Relaxed structures from a DFT study of these cases:
- the reaction Al* + F* + CH3SH(g) → Al(SCH3)* + HF(g) at the added Al atom (originally bonded to 5 F) on α-AlF3(01-12) with one added AlF3 unit
- the reaction Al(SCH3)* + 2 F* → AlF2(SCH3)(g) at the added Al atom (originally bonded to 5 F) on α-AlF3(01-12) with one added AlF3 unit
- the reaction Al* + 3 F* → AlF3(g) at the added Al atom (originally bonded to 5 F) on α-AlF3(01-12) with one added AlF3 unit
- the reaction Al* + 3 F* + CH3SH(g) → AlF2(SCH3)(g) + HF(g) at the added Al atom (originally bonded to 5 F) on α-AlF3(01-12) with one added AlF3 unit
- the etch reaction AlF3(s) + CH3SH(g) → AlF2(SCH3)(g) + HF(g) of bulk AlF3 (R-3c)
- the added Al atom (originally bonded to 5 F) carrying 1 SCH3 (the surface has 1 F fewer) on α-AlF3(01-12) with one added AlF3 unit

They can include metastable forms and reference structures, such as a clean host or a free molecule. Learned potentials proposed many of the starting structures, and made any amorphous part.

A slab (49 Al, 1 C, 146 F, 3 H and 1 S atoms), relaxed in r2SCAN+rVV10 with the first 56 atoms held:
200
Lattice="13.872 0 0 0.5614 13.8607 0 0 0 32.5" pbc="T T F"
F 6.68 0.451 6
F 13.616 0.451 6.001
F 3.353 3.916 6
F 10.285 3.914 6.001
F 6.958 7.379 6.001
F 13.898 7.383 6
F 3.633 10.847 6
F 10.57 10.849 6.001
F 1.965 0.369 7.363
F 8.901 0.369 7.363
F 3.991 1.794 7.396
F 10.927 1.794 7.397
F 5.574 3.834 7.363
F 12.509 3.834 7.362
F 0.663 5.26 7.395
F 7.6 5.259 7.396
F 2.246 7.3 7.363
F 9.181 7.299 7.362
F 4.272 8.725 7.396
F 11.207 8.725 7.395
F 5.854 10.765 7.363
F 12.791 10.765 7.363
F 0.944 12.19 7.396
F 7.88 12.19 7.396
Al 0.153 0.141 7.579
Al 7.089 0.141 7.579
Al 3.762 3.606 7.579
Al 10.697 3.606 7.58
Al 0.434 7.072 7.579
Al 7.37 7.071 7.579
Al 4.042 10.536 7.579
Al 10.978 10.537 7.579
Al 3.605 0.18 7.966
Al 10.541 0.18 7.967
Al 0.277 3.646 7.966
Al 7.214 3.645 7.967
Al 3.886 7.111 7.966
Al 10.822 7.111 7.965
Al 0.559 10.576 7.966
Al 7.494 10.576 7.966
F 6.93 1.913 8.076
F 13.866 1.913 8.076
F 2.002 3.298 8.083
F 8.938 3.297 8.086
F 3.603 5.378 8.076
F 10.539 5.378 8.075
F 5.611 6.763 8.085
F 12.546 6.763 8.082
F 7.211 8.843 8.075
F 14.147 8.843 8.077
F 2.283 10.227 8.084
F 9.219 10.228 8.083
F 3.883 12.308 8.076
F 10.819 12.308 8.077
F 5.891 13.693 8.084
F 12.827 13.693 8.084
F 11.037 3.349 9.422
F 0.808 6.824 9.412
F 7.744 6.805 9.427
F 4.417 10.257 9.421
F 11.351 10.269 9.424
F 8.041 13.733 9.421
F 4.096 3.348 9.453
F 1.079 13.772 9.468
F 3.295 0.616 9.607
F 10.252 0.608 9.621
F 13.898 4.039 9.613
F 6.957 4.066 9.624
F 3.562 7.535 9.611
F 10.5 7.535 9.612
F 7.177 10.993 9.617
F 14.119 10.969 9.623
F 4.568 12.39 10.842
F 5.477 0.592 10.852
F 7.656 2.009 10.903
F 4.27 5.471 10.87
F 11.204 5.486 10.893
F 5.727 7.522 10.867
F 12.657 7.565 10.886
F 0.939 8.928 10.927
F 7.87 8.942 10.898
F 2.404 10.971 10.891
F 9.336 10.994 10.881
F 11.498 12.41 10.879
F 12.411 0.603 10.951
F 0.695 2.015 11.043
F 9.082 4.091 10.982
Al 7.224 0.274 11.138
F 2.13 4.052 11.082
Al 0.536 7.204 11.133
Al 7.472 7.198 11.144
Al 4.155 10.661 11.138
Al 11.091 10.675 11.14
Al 0.29 0.254 11.236
Al 3.913 3.727 11.204
Al 10.819 3.737 11.153
Al 3.762 0.26 11.313
Al 4.011 7.195 11.339
Al 10.944 7.219 11.345
Al 10.689 0.28 11.356
Al 7.366 3.735 11.381
Al 0.381 3.757 11.354
Al 0.689 10.657 11.37
Al 7.624 10.673 11.355
F 12.515 3.361 11.49
F 13.968 5.525 11.5
F 3.519 2.01 11.64
F 10.406 2.042 11.629
F 5.643 3.352 11.555
F 7.084 5.5 11.626
F 2.254 6.865 11.596
F 9.19 6.886 11.611
F 3.767 8.964 11.611
F 10.683 8.981 11.612
F 5.871 10.349 11.62
F 12.801 10.337 11.62
F 7.381 12.438 11.617
F 14.315 12.398 11.617
F 2.591 13.77 11.602
F 9.494 13.797 11.61
F 6.901 0.736 12.884
F 3.855 4.206 12.927
F 10.717 4.195 12.939
F 14.097 7.524 12.92
F 7.149 7.651 12.885
F 3.846 11.141 12.884
F 10.777 11.146 12.877
F 0.049 0.57 12.987
F 4.777 13.761 13.009
F 7.718 3.485 13.121
F 0.381 3.786 13.125
F 4.409 6.947 13.051
F 11.322 6.956 13.064
F 1.069 10.34 13.09
F 8.001 10.401 13.082
F 11.614 13.851 13.07
F 2.207 0.629 14.342
F 4.358 2.059 14.279
F 2.343 7.503 14.339
F 9.068 0.635 14.403
F 11.264 2.149 14.389
F 9.287 7.59 14.386
F 4.513 9.062 14.399
F 11.451 9.08 14.403
F 5.986 11.022 14.444
F 12.927 11.012 14.432
F 1.265 12.448 14.41
F 8.155 12.533 14.42
Al 7.332 0.409 14.526
F 2.264 3.412 14.489
F 7.863 5.607 14.499
Al 7.546 7.338 14.539
Al 4.244 10.799 14.532
Al 11.182 10.819 14.526
Al 10.954 3.868 14.625
F 5.763 4.081 14.618
Al 0.62 7.316 14.591
Al 4.015 3.807 14.677
Al 0.44 0.319 14.76
Al 3.94 0.37 14.754
Al 10.838 0.391 14.886
F 0.098 2.078 14.855
Al 0.581 3.766 14.93
F 0.88 5.572 14.946
Al 4.11 7.297 14.875
Al 11.034 7.351 14.889
Al 0.826 10.77 14.931
Al 7.759 10.782 14.921
Al 7.512 3.845 14.996
F 12.579 0.003 15.08
F 5.692 0.068 15.118
F 9.322 3.512 15.106
F 3.763 5.528 15.063
F 10.723 5.555 15.091
F 5.914 7.014 15.106
F 12.831 7.036 15.098
F 7.427 8.985 15.148
F 2.639 10.472 15.145
F 9.554 10.476 15.101
F 4.146 12.479 15.148
F 11.036 12.453 15.146
F 7.206 2.028 15.18
F 12.655 4.098 15.153
F 0.528 8.959 15.171
F 3.638 0.946 16.411
F 3.717 3.359 16.398
F 3.76 7.736 16.443
F 10.538 0.859 16.463
F 10.744 7.752 16.479
F 0.493 11.155 16.516
F 7.476 11.215 16.502
F 1.151 3.474 16.62
F 7.371 4.221 16.608
S 1.036 0.393 17.046
Al 2.484 2.228 17.147
H 12.885 1.727 17.342
H 12.721 0.068 17.945
C 13.384 0.927 17.883
F 2.719 2.491 18.746
H 13.659 1.26 18.881

A slab (49 Al, 1 C, 146 F, 3 H and 1 S atoms), relaxed in r2SCAN+rVV10 with the first 56 atoms held:
200
Lattice="13.872 0 0 0.5614 13.8607 0 0 0 32.5" pbc="T T F"
F 6.68 0.451 6
F 13.616 0.451 6.001
F 3.353 3.916 6
F 10.285 3.914 6.001
F 6.958 7.379 6.001
F 13.898 7.383 6
F 3.633 10.847 6
F 10.57 10.849 6.001
F 1.965 0.369 7.363
F 8.901 0.369 7.363
F 3.991 1.794 7.396
F 10.927 1.794 7.397
F 5.574 3.834 7.363
F 12.509 3.834 7.362
F 0.663 5.26 7.395
F 7.6 5.259 7.396
F 2.246 7.3 7.363
F 9.181 7.299 7.362
F 4.272 8.725 7.396
F 11.207 8.725 7.395
F 5.854 10.765 7.363
F 12.791 10.765 7.363
F 0.944 12.19 7.396
F 7.88 12.19 7.396
Al 0.153 0.141 7.579
Al 7.089 0.141 7.579
Al 3.762 3.606 7.579
Al 10.697 3.606 7.58
Al 0.434 7.072 7.579
Al 7.37 7.071 7.579
Al 4.042 10.536 7.579
Al 10.978 10.537 7.579
Al 3.605 0.18 7.966
Al 10.541 0.18 7.967
Al 0.277 3.646 7.966
Al 7.214 3.645 7.967
Al 3.886 7.111 7.966
Al 10.822 7.111 7.965
Al 0.559 10.576 7.966
Al 7.494 10.576 7.966
F 6.93 1.913 8.076
F 13.866 1.913 8.076
F 2.002 3.298 8.083
F 8.938 3.297 8.086
F 3.603 5.378 8.076
F 10.539 5.378 8.075
F 5.611 6.763 8.085
F 12.546 6.763 8.082
F 7.211 8.843 8.075
F 14.147 8.843 8.077
F 2.283 10.227 8.084
F 9.219 10.228 8.083
F 3.883 12.308 8.076
F 10.819 12.308 8.077
F 5.891 13.693 8.084
F 12.827 13.693 8.084
F 11.037 3.349 9.422
F 0.808 6.824 9.412
F 7.744 6.805 9.426
F 4.417 10.257 9.421
F 11.35 10.269 9.424
F 8.041 13.734 9.421
F 4.096 3.347 9.453
F 1.078 13.771 9.468
F 3.295 0.615 9.607
F 10.252 0.608 9.621
F 13.897 4.04 9.613
F 6.956 4.066 9.624
F 3.562 7.535 9.611
F 10.5 7.535 9.612
F 7.177 10.994 9.617
F 14.119 10.969 9.623
F 4.567 12.39 10.842
F 5.477 0.592 10.852
F 7.656 2.009 10.903
F 4.27 5.471 10.87
F 11.203 5.486 10.893
F 5.727 7.522 10.867
F 12.657 7.565 10.887
F 0.939 8.928 10.927
F 7.87 8.942 10.898
F 2.404 10.971 10.891
F 9.336 10.994 10.881
F 11.498 12.41 10.879
F 12.41 0.603 10.951
F 0.695 2.014 11.042
F 9.082 4.091 10.982
Al 7.224 0.275 11.138
F 2.13 4.051 11.081
Al 0.536 7.204 11.133
Al 7.472 7.199 11.144
Al 4.155 10.66 11.138
Al 11.091 10.675 11.14
Al 0.29 0.254 11.237
Al 3.913 3.727 11.204
Al 10.819 3.737 11.153
Al 3.762 0.26 11.314
Al 4.011 7.195 11.34
Al 10.943 7.219 11.345
Al 10.688 0.281 11.356
Al 7.366 3.736 11.381
Al 0.381 3.757 11.353
Al 0.688 10.657 11.37
Al 7.624 10.673 11.354
F 12.514 3.362 11.49
F 13.968 5.525 11.5
F 3.519 2.01 11.64
F 10.406 2.042 11.63
F 5.643 3.353 11.555
F 7.084 5.5 11.626
F 2.254 6.865 11.596
F 9.19 6.886 11.61
F 3.768 8.964 11.611
F 10.683 8.981 11.612
F 5.871 10.349 11.62
F 12.801 10.337 11.62
F 7.381 12.438 11.617
F 14.315 12.398 11.617
F 2.591 13.77 11.602
F 9.494 13.797 11.61
F 6.902 0.736 12.884
F 3.853 4.206 12.927
F 10.716 4.195 12.939
F 14.098 7.524 12.92
F 7.149 7.652 12.885
F 3.846 11.14 12.884
F 10.776 11.146 12.877
F 0.05 0.57 12.987
F 4.777 13.76 13.009
F 7.719 3.484 13.121
F 0.382 3.785 13.124
F 4.409 6.947 13.051
F 11.322 6.956 13.064
F 1.068 10.34 13.091
F 8.001 10.401 13.081
F 11.613 13.851 13.071
F 2.207 0.628 14.342
F 4.358 2.058 14.279
F 2.343 7.504 14.342
F 9.068 0.636 14.405
F 11.263 2.149 14.39
F 9.287 7.59 14.387
F 4.512 9.061 14.401
F 11.45 9.081 14.404
F 5.985 11.022 14.441
F 12.926 11.012 14.432
F 1.264 12.448 14.411
F 8.154 12.533 14.42
Al 7.331 0.409 14.527
F 2.264 3.411 14.489
F 7.864 5.607 14.495
Al 7.546 7.339 14.538
Al 4.243 10.799 14.532
Al 11.181 10.819 14.526
Al 10.953 3.868 14.625
F 5.762 4.081 14.615
Al 0.62 7.316 14.592
Al 4.014 3.806 14.676
Al 0.44 0.319 14.76
Al 3.94 0.369 14.755
Al 10.838 0.392 14.887
F 0.097 2.078 14.855
Al 0.581 3.766 14.929
F 0.88 5.572 14.945
Al 4.11 7.295 14.876
Al 11.034 7.351 14.89
Al 0.825 10.77 14.931
Al 7.757 10.783 14.92
Al 7.511 3.847 14.995
F 12.578 0.003 15.08
F 5.692 0.068 15.119
F 9.321 3.512 15.108
F 3.762 5.527 15.063
F 10.722 5.555 15.091
F 5.915 7.013 15.105
F 12.831 7.035 15.097
F 7.427 8.986 15.147
F 2.638 10.473 15.146
F 9.553 10.477 15.102
F 4.146 12.478 15.148
F 11.036 12.454 15.146
F 7.206 2.029 15.181
F 12.655 4.098 15.151
F 0.527 8.959 15.17
F 3.638 0.945 16.411
F 3.717 3.358 16.398
F 3.765 7.733 16.446
F 10.539 0.858 16.464
F 10.745 7.75 16.479
F 0.491 11.155 16.516
F 7.471 11.217 16.5
F 1.151 3.474 16.619
F 7.367 4.226 16.606
S 1.036 0.393 17.046
Al 2.483 2.227 17.148
H 12.902 1.747 17.368
H 12.706 0.07 17.91
C 13.382 0.92 17.885
F 2.721 2.492 18.746
H 13.653 1.213 18.897

A slab (49 Al, 1 C, 146 F, 3 H and 1 S atoms), relaxed in r2SCAN+rVV10 with the first 56 atoms held:
200
Lattice="13.872 0 0 0.5614 13.8607 0 0 0 32.5" pbc="T T F"
F 6.68 0.451 6
F 13.616 0.451 6.001
F 3.353 3.916 6
F 10.285 3.914 6.001
F 6.958 7.379 6.001
F 13.898 7.383 6
F 3.633 10.847 6
F 10.57 10.849 6.001
F 1.965 0.369 7.363
F 8.901 0.369 7.363
F 3.991 1.794 7.396
F 10.927 1.794 7.397
F 5.574 3.834 7.363
F 12.509 3.834 7.362
F 0.663 5.26 7.395
F 7.6 5.259 7.396
F 2.246 7.3 7.363
F 9.181 7.299 7.362
F 4.272 8.725 7.396
F 11.207 8.725 7.395
F 5.854 10.765 7.363
F 12.791 10.765 7.363
F 0.944 12.19 7.396
F 7.88 12.19 7.396
Al 0.153 0.141 7.579
Al 7.089 0.141 7.579
Al 3.762 3.606 7.579
Al 10.697 3.606 7.58
Al 0.434 7.072 7.579
Al 7.37 7.071 7.579
Al 4.042 10.536 7.579
Al 10.978 10.537 7.579
Al 3.605 0.18 7.966
Al 10.541 0.18 7.967
Al 0.277 3.646 7.966
Al 7.214 3.645 7.967
Al 3.886 7.111 7.966
Al 10.822 7.111 7.965
Al 0.559 10.576 7.966
Al 7.494 10.576 7.966
F 6.93 1.913 8.076
F 13.866 1.913 8.076
F 2.002 3.298 8.083
F 8.938 3.297 8.086
F 3.603 5.378 8.076
F 10.539 5.378 8.075
F 5.611 6.763 8.085
F 12.546 6.763 8.082
F 7.211 8.843 8.075
F 14.147 8.843 8.077
F 2.283 10.227 8.084
F 9.219 10.228 8.083
F 3.883 12.308 8.076
F 10.819 12.308 8.077
F 5.891 13.693 8.084
F 12.827 13.693 8.084
F 11.059 3.354 9.431
F 0.809 6.841 9.41
F 7.747 6.806 9.424
F 4.417 10.255 9.417
F 11.347 10.277 9.43
F 8.038 13.735 9.423
F 4.106 3.351 9.463
F 1.082 13.779 9.453
F 3.289 0.615 9.604
F 10.24 0.608 9.62
F 13.868 4.005 9.617
F 6.939 4.067 9.622
F 3.56 7.523 9.612
F 10.502 7.54 9.612
F 14.114 10.947 9.623
F 7.178 10.998 9.617
F 5.468 0.591 10.846
F 4.562 12.389 10.838
F 12.399 0.614 10.921
F 7.64 2.013 10.9
F 9.081 4.091 10.947
F 4.27 5.463 10.91
F 11.207 5.497 10.896
F 5.725 7.52 10.855
F 12.656 7.588 10.894
F 7.87 8.949 10.893
F 2.399 10.969 10.886
F 9.334 11.006 10.892
F 11.492 12.419 10.89
F 2.13 4.054 11.023
F 0.944 8.931 10.967
Al 7.214 0.279 11.14
F 0.681 2.018 11.087
Al 0.534 7.208 11.137
Al 7.471 7.205 11.139
Al 4.151 10.659 11.13
Al 11.088 10.683 11.148
Al 0.276 0.25 11.208
Al 3.903 3.721 11.226
Al 10.822 3.75 11.157
Al 3.753 0.256 11.31
Al 4.009 7.194 11.338
Al 10.943 7.232 11.347
Al 10.682 0.291 11.36
Al 7.365 3.742 11.371
Al 0.391 3.774 11.358
F 13.946 5.535 11.449
Al 0.683 10.659 11.376
Al 7.621 10.679 11.356
F 3.511 2 11.638
F 10.412 2.055 11.625
F 5.639 3.371 11.589
F 12.523 3.397 11.575
F 7.092 5.506 11.624
F 2.251 6.861 11.596
F 9.189 6.894 11.609
F 3.764 8.963 11.601
F 10.673 8.991 11.615
F 12.796 10.339 11.629
F 5.867 10.35 11.616
F 7.374 12.443 11.619
F 14.298 12.395 11.569
F 2.577 13.764 11.586
F 9.485 13.813 11.618
F 6.872 0.745 12.886
F 10.649 4.219 12.933
F 14.097 7.482 12.934
F 7.141 7.67 12.874
F 3.837 11.137 12.87
F 10.786 11.157 12.89
F 13.854 0.483 12.95
F 3.762 4.128 12.965
F 4.415 6.962 13.043
F 4.775 13.772 13.008
F 11.045 0.016 13.08
F 7.759 3.482 13.102
F 0.543 3.915 13.119
F 11.319 6.971 13.067
F 1.052 10.408 13.112
F 7.995 10.412 13.085
F 2.165 0.642 14.227
F 2.335 7.513 14.344
F 9.031 0.642 14.409
F 4.325 2.05 14.381
F 11.218 2.176 14.383
F 9.283 7.622 14.373
F 4.518 9.06 14.376
F 11.445 9.104 14.415
F 5.973 11.025 14.441
F 8.108 12.55 14.428
Al 7.291 0.425 14.533
F 5.776 4.102 14.501
F 7.877 5.627 14.455
Al 7.545 7.357 14.525
Al 4.234 10.788 14.515
Al 11.177 10.843 14.545
F 12.924 11.039 14.494
F 13.929 2.126 14.629
Al 10.915 3.893 14.614
Al 0.615 7.312 14.614
F 1.256 12.494 14.551
Al 0.405 0.38 14.697
F 2.27 3.434 14.715
Al 3.868 0.353 14.751
Al 4.04 3.815 14.754
Al 10.817 0.423 14.906
Al 0.544 3.785 14.936
Al 7.504 3.873 14.946
Al 4.113 7.312 14.863
Al 11.024 7.371 14.891
Al 7.744 10.795 14.925
F 3.764 5.561 15.004
Al 0.822 10.779 14.977
F 12.574 0.075 15.124
F 9.294 3.535 15.134
F 12.629 4.139 15.061
F 0.874 5.585 15.06
F 10.692 5.576 15.092
F 5.922 7.019 15.1
F 12.815 7.044 15.103
F 7.42 8.999 15.148
F 2.634 10.453 15.131
F 9.543 10.508 15.109
F 4.11 12.46 15.11
F 5.643 0.093 15.154
F 7.175 2.055 15.175
F 0.511 8.963 15.161
F 11.03 12.484 15.151
F 0.944 0.725 16.386
F 3.373 0.771 16.408
F 3.78 7.751 16.435
F 10.488 0.902 16.468
F 7.3 4.287 16.55
F 10.72 7.765 16.479
F 7.45 11.225 16.506
F 0.86 3.276 16.644
F 0.539 11.101 16.581
Al 2.096 1.933 17.148
S 3.788 3.546 17.102
H 5.485 1.804 17.303
C 5.142 2.633 17.915
H 5.954 3.333 18.08
F 1.926 1.576 18.738
H 4.75 2.26 18.859

A slab (49 Al, 1 C, 146 F, 3 H and 1 S atoms), relaxed in r2SCAN+rVV10 with the first 56 atoms held:
200
Lattice="13.872 0 0 0.5614 13.8607 0 0 0 32.5" pbc="T T F"
F 6.68 0.451 6
F 13.616 0.451 6.001
F 3.353 3.916 6
F 10.285 3.914 6.001
F 6.958 7.379 6.001
F 13.898 7.383 6
F 3.633 10.847 6
F 10.57 10.849 6.001
F 1.965 0.369 7.363
F 8.901 0.369 7.363
F 3.991 1.794 7.396
F 10.927 1.794 7.397
F 5.574 3.834 7.363
F 12.509 3.834 7.362
F 0.663 5.26 7.395
F 7.6 5.259 7.396
F 2.246 7.3 7.363
F 9.181 7.299 7.362
F 4.272 8.725 7.396
F 11.207 8.725 7.395
F 5.854 10.765 7.363
F 12.791 10.765 7.363
F 0.944 12.19 7.396
F 7.88 12.19 7.396
Al 0.153 0.141 7.579
Al 7.089 0.141 7.579
Al 3.762 3.606 7.579
Al 10.697 3.606 7.58
Al 0.434 7.072 7.579
Al 7.37 7.071 7.579
Al 4.042 10.536 7.579
Al 10.978 10.537 7.579
Al 3.605 0.18 7.966
Al 10.541 0.18 7.967
Al 0.277 3.646 7.966
Al 7.214 3.645 7.967
Al 3.886 7.111 7.966
Al 10.822 7.111 7.965
Al 0.559 10.576 7.966
Al 7.494 10.576 7.966
F 6.93 1.913 8.076
F 13.866 1.913 8.076
F 2.002 3.298 8.083
F 8.938 3.297 8.086
F 3.603 5.378 8.076
F 10.539 5.378 8.075
F 5.611 6.763 8.085
F 12.546 6.763 8.082
F 7.211 8.843 8.075
F 14.147 8.843 8.077
F 2.283 10.227 8.084
F 9.219 10.228 8.083
F 3.883 12.308 8.076
F 10.819 12.308 8.077
F 5.891 13.693 8.084
F 12.827 13.693 8.084
F 11.034 3.353 9.427
F 0.812 6.846 9.406
F 7.741 6.806 9.428
F 4.417 10.25 9.418
F 11.349 10.275 9.431
F 8.043 13.734 9.424
F 4.087 3.347 9.459
F 1.082 13.783 9.46
F 3.294 0.62 9.603
F 10.252 0.602 9.625
F 13.893 4.014 9.612
F 6.958 4.063 9.626
F 3.562 7.527 9.613
F 10.498 7.538 9.612
F 14.118 10.95 9.625
F 7.182 10.993 9.619
F 5.479 0.589 10.848
F 4.564 12.383 10.829
F 12.409 0.613 10.939
F 7.657 2.007 10.912
F 4.263 5.462 10.88
F 11.199 5.492 10.895
F 5.721 7.515 10.871
F 12.652 7.59 10.887
F 7.867 8.941 10.902
F 2.403 10.965 10.891
F 9.339 10.999 10.895
F 11.503 12.413 10.894
F 9.075 4.091 10.993
F 0.947 8.934 10.967
Al 7.226 0.273 11.144
F 0.689 2.02 11.097
F 2.125 4.053 11.096
Al 0.53 7.212 11.13
Al 7.467 7.197 11.146
Al 4.155 10.653 11.132
Al 0.286 0.252 11.222
Al 3.908 3.72 11.217
Al 10.813 3.742 11.158
Al 11.093 10.679 11.15
Al 3.762 0.253 11.303
Al 4.005 7.185 11.344
Al 10.939 7.226 11.346
Al 10.692 0.284 11.369
Al 7.359 3.733 11.387
Al 0.371 3.774 11.353
F 13.94 5.541 11.431
Al 0.688 10.662 11.381
Al 7.626 10.672 11.359
F 5.638 3.344 11.549
F 12.509 3.365 11.501
F 3.515 2.001 11.644
F 10.404 2.045 11.633
F 7.079 5.498 11.627
F 2.246 6.859 11.594
F 9.185 6.888 11.611
F 3.768 8.955 11.613
F 10.675 8.987 11.617
F 5.871 10.347 11.619
F 12.802 10.335 11.634
F 7.381 12.436 11.621
F 14.305 12.397 11.579
F 2.587 13.763 11.585
F 9.497 13.797 11.621
F 6.898 0.733 12.892
F 3.867 4.183 12.948
F 10.703 4.203 12.942
F 14.091 7.49 12.927
F 7.135 7.648 12.887
F 3.844 11.127 12.874
F 10.794 11.154 12.894
F 13.887 0.484 12.974
F 4.793 13.741 12.989
F 11.073 0.005 13.089
F 7.68 3.485 13.135
F 0.362 3.93 13.113
F 4.394 6.919 13.058
F 11.318 6.965 13.064
F 1.062 10.419 13.119
F 8.003 10.397 13.088
F 2.199 0.625 14.231
F 4.324 2.035 14.304
F 2.333 7.48 14.341
F 9.064 0.623 14.413
F 11.242 2.162 14.393
F 9.273 7.588 14.37
F 4.505 9.034 14.385
F 11.445 9.093 14.407
F 5.982 10.998 14.439
F 8.136 12.528 14.43
Al 7.325 0.405 14.537
F 2.222 3.432 14.462
F 7.836 5.601 14.501
Al 7.533 7.333 14.54
Al 4.243 10.768 14.517
Al 11.186 10.833 14.548
F 12.937 11.025 14.507
Al 10.927 3.878 14.632
Al 0.608 7.313 14.604
F 1.278 12.498 14.593
Al 3.914 0.334 14.722
Al 0.446 0.39 14.729
F 13.931 2.124 14.67
Al 3.972 3.775 14.71
F 5.725 4.043 14.687
Al 10.85 0.412 14.916
Al 0.536 3.796 14.902
Al 4.096 7.271 14.88
Al 11.017 7.36 14.887
Al 7.755 10.776 14.927
Al 7.489 3.841 15.018
F 0.866 5.586 15.023
Al 0.834 10.778 14.989
F 5.67 0.068 15.119
F 9.297 3.515 15.107
F 12.625 4.12 15.147
F 3.746 5.499 15.103
F 10.694 5.566 15.09
F 5.901 7.006 15.111
F 12.812 7.046 15.101
F 2.644 10.45 15.144
F 9.554 10.494 15.116
F 4.132 12.449 15.112
F 12.614 0.072 15.158
F 7.2 2.02 15.202
F 0.527 8.959 15.16
F 7.426 8.978 15.156
F 11.056 12.472 15.159
F 1.068 0.798 16.399
F 3.498 0.817 16.379
F 3.577 3.248 16.414
F 3.746 7.731 16.443
F 10.52 0.886 16.48
F 10.712 7.763 16.473
F 7.454 11.207 16.506
F 1.046 3.369 16.568
F 7.374 4.236 16.628
F 0.551 11.083 16.6
Al 2.296 2.053 17.05
H 3.382 13.42 18.891
H 1.622 13.704 18.977
S 2.316 1.94 19.202
C 2.031 0.131 19.374
H 2.615 13.786 20.441

A molecule (1 Al, 1 C, 2 F, 3 H and 1 S atoms), relaxed in r2SCAN+rVV10:
8
pbc="F F F"
Al -1.027 -1.29 -0.358
F -0.333 -1.15 -1.836
F -2.152 -2.453 -0.119
S -0.478 0.048 1.226
C 0.808 1.053 0.381
H 0.486 1.363 -0.608
H 1.738 0.497 0.312
H 0.958 1.932 1.002
